Relaxed structures from a DFT study of S substituting for Ni at the metastable form of the coincidence interface of NiAl(110) with N-terminated wurtzite AlN(000-1)

They can include metastable forms and reference structures, such as a clean host or a free molecule. Learned potentials proposed many of the starting structures, and made any amorphous part.

A periodic cell (Al98N44Ni53S), relaxed in r2SCAN with the first 38 atoms held:
196
Lattice="0 8.0993 0 -11.4542 0 0 0.1889 -0.3385 24.4539" pbc="T T T"
N -10.871 3.323 20.532
N -3.589 7.029 20.545
N -6.723 7.764 20.53
N -9.821 0.411 20.607
N -1.492 1.144 20.635
N -4.625 1.876 20.607
N -7.736 2.589 20.554
N -2.55 4.084 20.575
N -5.661 4.83 20.601
N -8.753 5.549 20.598
N -0.423 6.28 20.581
Al -6.376 1.395 21.144
Al -10.5 5.042 21.148
Al -2.197 5.852 21.076
Al -5.342 6.616 21.146
Al -3.248 0.661 21.201
Al -9.485 2.189 21.177
Al -1.157 2.929 21.226
Al -7.391 4.315 21.241
Al -8.442 7.317 21.246
Al -0.1 -0.074 21.276
Al -4.289 3.638 21.269
Ni -6.408 7.71 23.436
Ni -9.312 3.598 23.514
Ni -3.569 7.716 23.55
Ni -0.73 3.635 23.642
Al -10.753 1.602 23.724
Al -7.868 1.613 23.695
Al -4.984 1.639 23.67
Al -2.144 1.629 23.71
Ni -6.478 3.649 23.66
Ni -3.63 3.664 23.713
Al -7.865 5.667 23.731
Al -5.024 5.658 23.745
Ni -9.245 7.667 23.692
Ni -0.677 7.699 23.726
Al -10.72 5.675 23.776
Al -2.141 5.668 23.79
Al -10.891 3.957 1.203
Al -8.059 3.956 1.211
Al -5.198 3.97 1.246
Al -2.318 3.971 1.237
Al -10.893 8.012 1.25
Al -8.005 8.015 1.206
Al -5.192 8.03 1.166
Al -2.343 8.025 1.22
Ni -9.462 1.912 1.26
Ni -0.894 1.937 1.284
Ni -6.606 1.958 1.254
Ni -3.765 1.966 1.284
Ni -9.443 5.988 1.302
Ni -6.618 5.977 1.308
Ni -3.781 6.001 1.28
Ni -0.875 5.994 1.281
Ni -9.466 3.942 3.241
Ni -0.87 3.941 3.25
Ni -6.583 8 3.234
Ni -3.743 8.005 3.239
Al -10.9 1.921 3.264
Al -8.027 1.92 3.265
Al -5.163 1.922 3.268
Al -2.305 1.922 3.271
Ni -6.597 3.949 3.277
Ni -3.734 3.946 3.284
Al -10.899 5.966 3.282
Al -8.027 5.969 3.3
Al -5.161 5.976 3.291
Al -2.306 5.973 3.273
Ni -9.456 7.992 3.268
Ni -0.881 7.995 3.266
Ni -9.485 1.895 5.25
Ni -6.558 1.906 5.254
Ni -3.692 1.907 5.278
Ni -0.877 1.903 5.288
Al -10.894 3.931 5.298
Al -8.034 3.932 5.274
Al -5.142 3.926 5.3
Al -2.275 3.928 5.303
Ni -6.559 5.944 5.3
Ni -3.691 5.937 5.295
Ni -9.481 5.969 5.293
Ni -0.879 5.963 5.298
Al -10.9 7.979 5.287
Al -8.004 7.972 5.262
Al -5.127 7.974 5.287
Al -2.295 7.977 5.3
Al -8.018 1.881 7.178
Al -10.894 1.879 7.302
Al -5.105 1.882 7.274
Ni -9.448 3.921 7.323
Ni -6.589 3.908 7.303
Ni -3.681 3.89 7.322
Al -10.903 5.924 7.324
Al -8.007 5.932 7.256
Al -5.093 5.937 7.299
Ni -9.446 7.953 7.284
Ni -6.556 7.954 7.294
Ni -0.853 7.969 7.333
Al -2.267 1.88 7.389
Ni -0.872 3.895 7.36
Al -2.271 5.931 7.38
Ni -3.653 7.972 7.354
Ni -6.624 1.889 9.133
Ni -9.357 1.828 9.173
Ni -6.506 5.979 9.234
Al -7.951 -0.107 9.289
Al -5.144 -0.111 9.305
Al -10.83 3.82 9.334
Al -8.014 3.795 9.341
Al -5.196 3.903 9.292
Ni -9.427 5.911 9.275
Al -10.773 7.9 9.334
Ni -3.802 1.899 9.437
Al -2.331 3.865 9.38
Al -2.185 7.946 9.392
Ni -0.727 1.802 9.48
Ni -0.807 5.839 9.477
Ni -3.731 5.941 9.468
S -7.906 5.55 10.871
Ni -3.66 -0.038 11.198
Al -5.7 1.81 11.244
Ni -0.861 3.729 11.215
Ni -0.55 -0.152 11.313
Al -10.28 1.777 11.321
Ni -3.956 3.837 11.264
Al -5.193 6.109 11.322
Ni -9.154 7.445 11.271
Al -10.795 5.7 11.37
Al -2.257 5.912 11.41
Al -2.353 1.909 11.514
N -6.326 1.487 13.004
N -3.236 0.774 13.108
N -9.626 2.187 13.054
N -1.27 2.896 13.105
N -5.382 6.572 13.125
N -4.313 3.682 13.207
N -10.598 5.193 13.175
N -8.535 7.412 13.178
N -0.196 -0.01 13.269
N -2.242 5.887 13.287
N -7.457 4.404 13.405
Al -7.815 2.65 13.61
Al -6.766 7.82 13.609
Al -10.938 3.41 13.682
Al -8.796 5.617 13.727
Al -3.629 7.094 13.723
Al -9.893 0.433 13.751
Al -1.502 1.145 13.842
Al -4.633 1.938 13.761
Al -2.596 4.123 13.765
Al -5.729 4.81 13.778
Al -0.509 6.36 13.83
N -9.882 0.426 15.646
N -4.649 1.886 15.636
N -7.791 2.561 15.569
N -10.91 3.37 15.596
N -8.843 5.593 15.644
N -3.618 7.071 15.628
N -6.727 7.78 15.554
N -1.537 1.165 15.694
N -2.561 4.094 15.662
N -5.655 4.833 15.669
N -0.492 6.311 15.703
Al -7.446 4.363 16.087
Al -3.283 0.712 16.245
Al -6.408 1.425 16.178
Al -9.521 2.172 16.189
Al -1.184 2.926 16.235
Al -4.31 3.646 16.23
Al -10.553 5.122 16.219
Al -2.245 5.862 16.22
Al -5.367 6.597 16.19
Al -8.481 7.341 16.176
Al -0.144 -0.027 16.253
N -0.141 -0.008 18.142
N -3.264 0.73 18.133
N -6.382 1.452 18.083
N -9.512 2.189 18.088
N -1.182 2.929 18.119
N -4.309 3.658 18.121
N -7.428 4.389 18.055
N -10.542 5.131 18.117
N -2.227 5.877 18.123
N -5.356 6.613 18.092
N -8.474 7.35 18.087
Al -7.762 2.644 18.643
Al -6.736 7.796 18.645
Al -9.839 0.434 18.697
Al -1.512 1.176 18.725
Al -4.648 1.91 18.697
Al -10.884 3.369 18.659
Al -2.567 4.107 18.683
Al -5.696 4.846 18.67
Al -8.779 5.582 18.666
Al -0.459 6.323 18.677
Al -3.613 7.065 18.657

A periodic cell (Al98N44Ni54), relaxed in r2SCAN with the first 38 atoms held:
196
Lattice="0 8.0993 0 -11.4542 0 0 0.1889 -0.3385 24.4539" pbc="T T T"
N -10.871 3.323 20.532
N -3.589 7.029 20.545
N -6.723 7.764 20.53
N -9.821 0.411 20.607
N -1.492 1.144 20.635
N -4.625 1.876 20.607
N -7.736 2.589 20.554
N -2.55 4.084 20.575
N -5.661 4.83 20.601
N -8.753 5.549 20.598
N -0.423 6.28 20.581
Al -6.376 1.395 21.144
Al -10.5 5.042 21.148
Al -2.197 5.852 21.076
Al -5.342 6.616 21.146
Al -3.248 0.661 21.201
Al -9.485 2.189 21.177
Al -1.157 2.929 21.226
Al -7.391 4.315 21.241
Al -8.442 7.317 21.246
Al -0.1 -0.074 21.276
Al -4.289 3.638 21.269
Ni -6.408 7.71 23.436
Ni -9.312 3.598 23.514
Ni -3.569 7.716 23.55
Ni -0.73 3.635 23.642
Al -10.753 1.602 23.724
Al -7.868 1.613 23.695
Al -4.984 1.639 23.67
Al -2.144 1.629 23.71
Ni -6.478 3.649 23.66
Ni -3.63 3.664 23.713
Al -7.865 5.667 23.731
Al -5.024 5.658 23.745
Ni -9.245 7.667 23.692
Ni -0.677 7.699 23.726
Al -10.72 5.675 23.776
Al -2.141 5.668 23.79
Al -10.902 3.961 1.21
Al -8.067 3.96 1.216
Al -2.325 3.976 1.242
Al -8.012 8.018 1.211
Al -5.198 8.033 1.171
Al -2.351 8.028 1.226
Ni -9.47 1.915 1.262
Ni -0.904 1.939 1.29
Ni -6.611 1.963 1.256
Ni -3.771 1.969 1.288
Al -5.202 3.974 1.251
Ni -9.453 5.991 1.31
Ni -6.623 5.98 1.318
Ni -3.786 6.005 1.287
Ni -0.884 5.999 1.287
Al -10.902 8.015 1.256
Ni -9.485 3.952 3.249
Ni -6.592 8.009 3.241
Al -10.92 1.93 3.272
Al -8.04 1.929 3.269
Al -5.17 1.931 3.275
Al -2.322 1.931 3.287
Ni -6.605 3.959 3.286
Ni -3.741 3.957 3.294
Ni -0.893 3.951 3.261
Al -10.916 5.975 3.295
Al -8.039 5.978 3.309
Al -5.17 5.985 3.305
Al -2.323 5.983 3.293
Ni -9.471 8 3.274
Ni -3.754 8.013 3.252
Ni -0.903 8.004 3.277
Ni -9.508 1.915 5.253
Ni -6.568 1.924 5.252
Ni -3.714 1.918 5.307
Ni -0.907 1.917 5.309
Al -10.926 3.946 5.306
Al -8.054 3.944 5.271
Al -5.149 3.941 5.311
Al -2.303 3.944 5.336
Ni -6.576 5.95 5.319
Ni -9.499 5.981 5.311
Ni -3.718 5.957 5.331
Ni -0.902 5.98 5.322
Al -10.922 7.994 5.295
Al -8.02 7.989 5.267
Al -5.149 7.987 5.307
Al -2.318 7.991 5.33
Al -8.036 1.902 7.179
Al -10.914 1.9 7.309
Al -5.149 1.902 7.304
Ni -9.474 3.941 7.304
Ni -6.607 3.927 7.281
Al -10.913 5.942 7.348
Al -8.031 5.952 7.28
Ni -9.462 7.972 7.277
Ni -6.59 7.961 7.302
Al -2.301 1.9 7.421
Ni -3.733 3.923 7.377
Ni -0.9 3.918 7.398
Al -5.148 5.962 7.355
Al -2.296 5.952 7.407
Ni -3.7 7.986 7.4
Ni -0.861 7.986 7.36
Ni -9.369 1.856 9.162
Ni -6.696 1.924 9.154
Al -7.976 -0.119 9.326
Al -8.077 3.901 9.336
Al -5.275 3.959 9.33
Ni -9.397 5.91 9.295
Ni -6.653 5.963 9.311
Al -10.76 7.912 9.348
Al -5.224 -0.089 9.354
Al -2.196 -0.121 9.415
Al -10.824 3.85 9.353
Al -2.368 3.887 9.422
Ni -0.718 1.824 9.494
Ni -3.879 1.924 9.468
Ni -0.8 5.857 9.493
Ni -3.756 5.997 9.482
Ni -3.673 -0.045 11.21
Ni -0.856 3.744 11.233
Ni -0.548 -0.141 11.314
Al -10.277 1.789 11.309
Al -5.796 1.966 11.28
Ni -4.021 3.841 11.297
Ni -6.813 4.299 11.259
Al -10.698 5.706 11.338
Al -5.273 6.142 11.332
Ni -9.144 7.513 11.276
Al -2.266 5.921 11.41
Al -2.385 1.936 11.509
N -6.312 1.481 13.04
N -9.605 2.178 13.05
N -3.212 0.776 13.101
N -1.249 2.898 13.108
N -7.411 4.387 13.121
N -8.494 7.387 13.126
N -10.573 5.178 13.152
N -5.349 6.599 13.163
N -0.169 -0.017 13.259
N -4.277 3.672 13.254
N -2.221 5.886 13.288
Al -7.797 2.637 13.579
Al -8.766 5.603 13.64
Al -6.741 7.821 13.612
Al -9.865 0.415 13.727
Al -10.922 3.401 13.675
Al -5.691 4.817 13.743
Al -3.6 7.099 13.728
Al -1.477 1.144 13.828
Al -4.608 1.925 13.767
Al -2.565 4.124 13.773
Al -0.483 6.351 13.808
N -7.771 2.605 15.531
N -9.848 0.416 15.625
N -4.631 1.88 15.642
N -10.892 3.362 15.587
N -5.676 4.829 15.636
N -8.791 5.562 15.574
N -3.597 7.067 15.634
N -6.719 7.788 15.555
N -1.516 1.16 15.685
N -2.542 4.096 15.67
N -0.461 6.305 15.688
Al -0.12 -0.031 16.238
Al -3.262 0.709 16.247
Al -6.396 1.434 16.165
Al -9.5 2.169 16.168
Al -1.168 2.921 16.233
Al -4.3 3.649 16.212
Al -7.429 4.364 16.156
Al -10.52 5.114 16.192
Al -2.218 5.862 16.218
Al -5.356 6.598 16.174
Al -8.459 7.321 16.157
N -0.127 -0.01 18.13
N -3.253 0.731 18.133
N -6.38 1.455 18.073
N -9.497 2.184 18.072
N -1.17 2.926 18.116
N -4.304 3.663 18.109
N -7.419 4.388 18.074
N -10.522 5.128 18.097
N -2.212 5.877 18.121
N -5.348 6.609 18.08
N -8.466 7.338 18.071
Al -6.728 7.794 18.638
Al -9.828 0.431 18.691
Al -1.5 1.174 18.725
Al -4.641 1.912 18.693
Al -7.756 2.637 18.653
Al -10.872 3.367 18.654
Al -2.558 4.107 18.68
Al -5.68 4.849 18.68
Al -8.775 5.583 18.68
Al -0.445 6.321 18.673
Al -3.603 7.064 18.655

A periodic cell (Al98N44Ni53S), relaxed in r2SCAN with the first 38 atoms held:
196
Lattice="0 8.0993 0 -11.4542 0 0 0.1889 -0.3385 24.4539" pbc="T T T"
N -10.871 3.323 20.532
N -3.589 7.029 20.545
N -6.723 7.764 20.53
N -9.821 0.411 20.607
N -1.492 1.144 20.635
N -4.625 1.876 20.607
N -7.736 2.589 20.554
N -2.55 4.084 20.575
N -5.661 4.83 20.601
N -8.753 5.549 20.598
N -0.423 6.28 20.581
Al -6.376 1.395 21.144
Al -10.5 5.042 21.148
Al -2.197 5.852 21.076
Al -5.342 6.616 21.146
Al -3.248 0.661 21.201
Al -9.485 2.189 21.177
Al -1.157 2.929 21.226
Al -7.391 4.315 21.241
Al -8.442 7.317 21.246
Al -0.1 -0.074 21.276
Al -4.289 3.638 21.269
Ni -6.408 7.71 23.436
Ni -9.312 3.598 23.514
Ni -3.569 7.716 23.55
Ni -0.73 3.635 23.642
Al -10.753 1.602 23.724
Al -7.868 1.613 23.695
Al -4.984 1.639 23.67
Al -2.144 1.629 23.71
Ni -6.478 3.649 23.66
Ni -3.63 3.664 23.713
Al -7.865 5.667 23.731
Al -5.024 5.658 23.745
Ni -9.245 7.667 23.692
Ni -0.677 7.699 23.726
Al -10.72 5.675 23.776
Al -2.141 5.668 23.79
Ni -6.631 1.959 1.25
Al -10.918 3.959 1.204
Al -8.086 3.958 1.208
Al -5.222 3.971 1.242
Al -2.345 3.973 1.232
Al -8.032 8.015 1.213
Al -5.221 8.029 1.165
Al -2.371 8.024 1.217
Ni -9.485 1.914 1.256
Ni -0.922 1.935 1.282
Ni -3.794 1.965 1.276
Ni -9.469 5.991 1.302
Ni -6.645 5.977 1.316
Ni -3.805 6.004 1.286
Ni -0.899 5.996 1.282
Al -10.915 8.012 1.255
Ni -9.514 3.939 3.234
Ni -0.931 3.94 3.24
Ni -6.626 7.994 3.24
Ni -3.794 8.003 3.241
Al -10.952 1.92 3.261
Al -8.069 1.919 3.261
Al -5.207 1.922 3.26
Al -2.364 1.922 3.265
Ni -3.783 3.949 3.28
Ni -6.639 3.95 3.268
Al -10.945 5.967 3.29
Al -8.079 5.969 3.307
Al -5.207 5.975 3.299
Al -2.356 5.973 3.283
Ni -9.504 8.004 3.284
Ni -0.94 7.994 3.261
Ni -6.603 1.905 5.234
Ni -9.549 1.889 5.258
Ni -3.773 1.901 5.286
Ni -0.977 1.895 5.267
Al -10.99 3.929 5.262
Al -8.09 3.927 5.25
Al -5.204 3.929 5.301
Al -2.36 3.929 5.31
Ni -6.624 5.938 5.31
Ni -3.771 5.938 5.316
Ni -9.554 5.958 5.326
Ni -0.956 5.964 5.313
Al -10.978 7.97 5.277
Al -8.062 7.966 5.265
Al -5.202 7.97 5.304
Al -2.382 7.972 5.309
Al -11.03 1.869 7.248
Al -8.066 1.87 7.162
Ni -9.56 3.84 7.218
Al -5.209 1.89 7.291
Ni -6.673 3.955 7.283
Al -8.129 5.933 7.282
Ni -6.646 7.927 7.318
Ni -9.529 7.966 7.269
Ni -0.954 7.958 7.313
Al -2.376 1.885 7.388
Ni -3.792 3.904 7.356
Ni -0.972 3.914 7.353
Al -10.955 5.913 7.354
Al -5.199 5.95 7.353
Al -2.367 5.934 7.393
Ni -3.781 7.967 7.397
Ni -9.533 1.826 9.098
Ni -6.705 1.917 9.161
Al -8.139 3.746 9.181
Al -8.08 -0.026 9.277
Al -10.94 3.839 9.263
Al -5.315 3.96 9.326
Ni -6.717 5.991 9.302
Al -10.889 7.888 9.272
Al -5.301 -0.107 9.397
Ni -0.854 1.804 9.444
Al -2.437 3.873 9.406
Al -2.276 7.957 9.386
Ni -3.928 1.902 9.454
Ni -0.883 5.857 9.488
Ni -3.787 5.986 9.504
S -8.687 5.441 10.555
Ni -3.686 -0.055 11.216
Ni -0.87 3.693 11.202
Ni -6.857 4.319 11.244
Al -10.403 1.929 11.268
Al -5.801 1.933 11.304
Ni -4.08 3.864 11.309
Ni -7.678 7.108 11.334
Ni -0.586 7.906 11.268
Al -10.848 5.658 11.37
Al -2.317 5.891 11.421
Al -5.302 6.18 11.396
Al -2.463 1.952 11.503
N -9.567 2.179 12.982
N -3.158 0.787 13.096
N -6.254 1.492 13.09
N -1.189 2.924 13.117
N -0.094 -0.006 13.189
N -7.345 4.381 13.199
N -10.526 5.227 13.18
N -5.269 6.59 13.248
N -8.361 7.39 13.164
N -4.212 3.676 13.278
N -2.168 5.9 13.294
Al -7.751 2.633 13.59
Al -9.781 0.411 13.671
Al -10.869 3.428 13.666
Al -8.706 5.612 13.672
Al -6.639 7.833 13.7
Al -1.403 1.161 13.797
Al -4.553 1.94 13.786
Al -2.506 4.136 13.789
Al -5.628 4.806 13.781
Al -0.435 6.383 13.823
Al -3.535 7.11 13.756
N -7.737 2.601 15.544
N -9.804 0.418 15.588
N -10.843 3.37 15.58
N -8.75 5.57 15.596
N -6.661 7.797 15.614
N -1.465 1.165 15.661
N -4.581 1.886 15.659
N -2.495 4.106 15.683
N -5.627 4.827 15.673
N -0.422 6.322 15.694
N -3.543 7.076 15.656
Al -0.073 -0.018 16.235
Al -6.351 1.448 16.188
Al -9.464 2.167 16.165
Al -1.121 2.924 16.225
Al -4.252 3.652 16.229
Al -7.39 4.366 16.163
Al -10.482 5.123 16.195
Al -2.173 5.87 16.233
Al -5.303 6.598 16.197
Al -8.419 7.331 16.163
Al -3.21 0.718 16.254
N -0.101 -0.004 18.127
N -3.223 0.736 18.138
N -6.355 1.464 18.088
N -9.477 2.184 18.07
N -1.144 2.926 18.111
N -4.275 3.665 18.12
N -7.398 4.391 18.081
N -10.502 5.131 18.099
N -2.186 5.88 18.131
N -5.32 6.612 18.097
N -8.447 7.345 18.075
Al -6.707 7.798 18.638
Al -9.808 0.434 18.696
Al -1.476 1.177 18.727
Al -4.616 1.915 18.698
Al -7.738 2.641 18.656
Al -10.851 3.369 18.654
Al -2.532 4.108 18.682
Al -5.659 4.85 18.683
Al -8.755 5.587 18.68
Al -0.423 6.326 18.675
Al -3.579 7.068 18.659

A periodic cell (Al98N44Ni53S), relaxed in r2SCAN with the first 38 atoms held:
196
Lattice="0 8.0993 0 -11.4542 0 0 0.1889 -0.3385 24.4539" pbc="T T T"
N -10.871 3.323 20.532
N -3.589 7.029 20.545
N -6.723 7.764 20.53
N -9.821 0.411 20.607
N -1.492 1.144 20.635
N -4.625 1.876 20.607
N -7.736 2.589 20.554
N -2.55 4.084 20.575
N -5.661 4.83 20.601
N -8.753 5.549 20.598
N -0.423 6.28 20.581
Al -6.376 1.395 21.144
Al -10.5 5.042 21.148
Al -2.197 5.852 21.076
Al -5.342 6.616 21.146
Al -3.248 0.661 21.201
Al -9.485 2.189 21.177
Al -1.157 2.929 21.226
Al -7.391 4.315 21.241
Al -8.442 7.317 21.246
Al -0.1 -0.074 21.276
Al -4.289 3.638 21.269
Ni -6.408 7.71 23.436
Ni -9.312 3.598 23.514
Ni -3.569 7.716 23.55
Ni -0.73 3.635 23.642
Al -10.753 1.602 23.724
Al -7.868 1.613 23.695
Al -4.984 1.639 23.67
Al -2.144 1.629 23.71
Ni -6.478 3.649 23.66
Ni -3.63 3.664 23.713
Al -7.865 5.667 23.731
Al -5.024 5.658 23.745
Ni -9.245 7.667 23.692
Ni -0.677 7.699 23.726
Al -10.72 5.675 23.776
Al -2.141 5.668 23.79
Al -10.922 3.989 1.208
Al -8.089 3.988 1.206
Al -5.229 4.004 1.244
Al -2.35 4.004 1.238
Al -8.035 8.047 1.209
Al -5.226 8.059 1.165
Al -2.376 8.056 1.219
Ni -9.486 1.944 1.257
Ni -6.637 1.991 1.26
Ni -3.804 1.997 1.281
Ni -0.924 1.968 1.275
Ni -9.475 6.021 1.309
Ni -6.65 6.009 1.307
Ni -3.808 6.035 1.279
Ni -0.902 6.028 1.29
Al -10.92 8.045 1.256
Ni -6.64 -0.028 3.242
Ni -3.812 -0.012 3.242
Ni -9.514 4.022 3.237
Ni -0.933 4.018 3.247
Ni -9.5 -0.026 3.276
Ni -0.945 -0.022 3.264
Al -10.948 1.999 3.263
Al -8.073 1.998 3.269
Al -5.231 2.001 3.269
Al -2.377 2.001 3.26
Ni -6.654 4.03 3.279
Ni -3.8 4.026 3.285
Al -10.955 6.049 3.297
Al -8.082 6.053 3.301
Al -5.215 6.057 3.285
Al -2.37 6.053 3.284
Ni -9.528 2.028 5.249
Ni -0.979 2.015 5.239
Al -10.968 0.003 5.278
Al -8.069 0.004 5.291
Al -5.233 -0.002 5.31
Al -2.406 -0.005 5.292
Ni -6.63 2.038 5.286
Ni -3.819 2.028 5.278
Al -10.985 4.051 5.277
Al -8.101 4.053 5.277
Al -5.226 4.05 5.306
Al -2.38 4.052 5.301
Ni -9.533 6.087 5.307
Ni -6.633 6.061 5.282
Ni -3.81 6.064 5.316
Ni -0.982 6.085 5.325
Al -11.017 2.047 7.219
Al -8.077 2.048 7.236
Ni -9.515 0.021 7.308
Ni -0.984 0.03 7.29
Al -2.437 2.046 7.297
Ni -9.55 4.065 7.279
Ni -6.662 4.083 7.31
Ni -3.831 4.066 7.349
Ni -1.015 4.085 7.347
Al -10.998 6.089 7.276
Al -8.077 6.106 7.27
Ni -6.643 0.028 7.369
Ni -3.832 0.027 7.367
Al -5.252 2.052 7.369
Al -5.229 6.106 7.369
Al -2.402 6.104 7.391
Ni -9.489 2.055 9.13
Al -10.939 0.009 9.217
Ni -9.543 6.098 9.21
Al -2.325 -0.006 9.348
Ni -1.116 2.104 9.267
Al -10.99 4.053 9.259
Al -5.326 4.098 9.348
Al -8.178 4.173 9.288
Ni -6.719 6.119 9.338
Al -8.096 0.025 9.387
Al -5.261 0.08 9.424
Ni -6.843 2.122 9.4
Ni -3.83 2.094 9.445
Al -2.434 4.151 9.409
Ni -3.857 6.145 9.535
Ni -0.802 6.073 9.474
S -11.013 1.903 10.758
Ni -0.619 -0.151 11.267
Ni -3.584 0.296 11.293
Al -8.617 2.349 11.292
Ni -4.056 3.975 11.312
Ni -6.917 4.179 11.259
Al -10.544 5.972 11.332
Ni -8.159 6.698 11.269
Al -5.65 1.999 11.407
Al -2.292 6.127 11.384
Al -5.37 6.236 11.371
Al -2.212 2.342 11.485
N -10.53 5.145 13.047
N -9.297 2.168 13.059
N -1.231 2.841 13.091
N -8.385 7.294 13.106
N -0.079 -0.052 13.202
N -3.194 0.698 13.223
N -6.223 1.458 13.155
N -7.332 4.361 13.206
N -2.177 5.856 13.238
N -5.288 6.57 13.215
N -4.227 3.632 13.264
Al -10.853 3.331 13.526
Al -9.755 0.397 13.618
Al -8.728 5.537 13.672
Al -6.662 7.788 13.675
Al -1.439 1.092 13.785
Al -4.515 1.882 13.845
Al -7.612 2.632 13.788
Al -2.502 4.098 13.767
Al -5.613 4.803 13.77
Al -0.43 6.318 13.772
Al -3.556 7.053 13.777
N -10.835 3.324 15.497
N -9.782 0.395 15.557
N -8.755 5.533 15.591
N -6.67 7.767 15.602
N -1.453 1.117 15.664
N -4.569 1.863 15.707
N -7.689 2.594 15.657
N -2.489 4.074 15.662
N -5.621 4.808 15.666
N -0.41 6.27 15.655
N -3.544 7.023 15.673
Al -0.057 -0.06 16.199
Al -6.325 1.404 16.229
Al -9.462 2.143 16.151
Al -1.108 2.883 16.189
Al -4.243 3.635 16.238
Al -7.375 4.367 16.207
Al -10.488 5.068 16.17
Al -2.159 5.832 16.228
Al -5.304 6.574 16.204
Al -8.426 7.303 16.158
Al -3.192 0.677 16.254
N -0.09 -0.031 18.107
N -3.214 0.714 18.141
N -6.346 1.439 18.114
N -9.479 2.17 18.062
N -1.137 2.907 18.09
N -4.269 3.654 18.127
N -7.392 4.388 18.105
N -10.5 5.105 18.082
N -2.175 5.859 18.126
N -5.319 6.597 18.1
N -8.447 7.328 18.072
Al -6.708 7.778 18.647
Al -9.808 0.42 18.691
Al -1.465 1.158 18.715
Al -4.605 1.899 18.7
Al -7.737 2.626 18.652
Al -10.852 3.351 18.652
Al -2.521 4.09 18.679
Al -5.65 4.839 18.695
Al -8.76 5.575 18.683
Al -0.415 6.308 18.669
Al -3.572 7.05 18.656
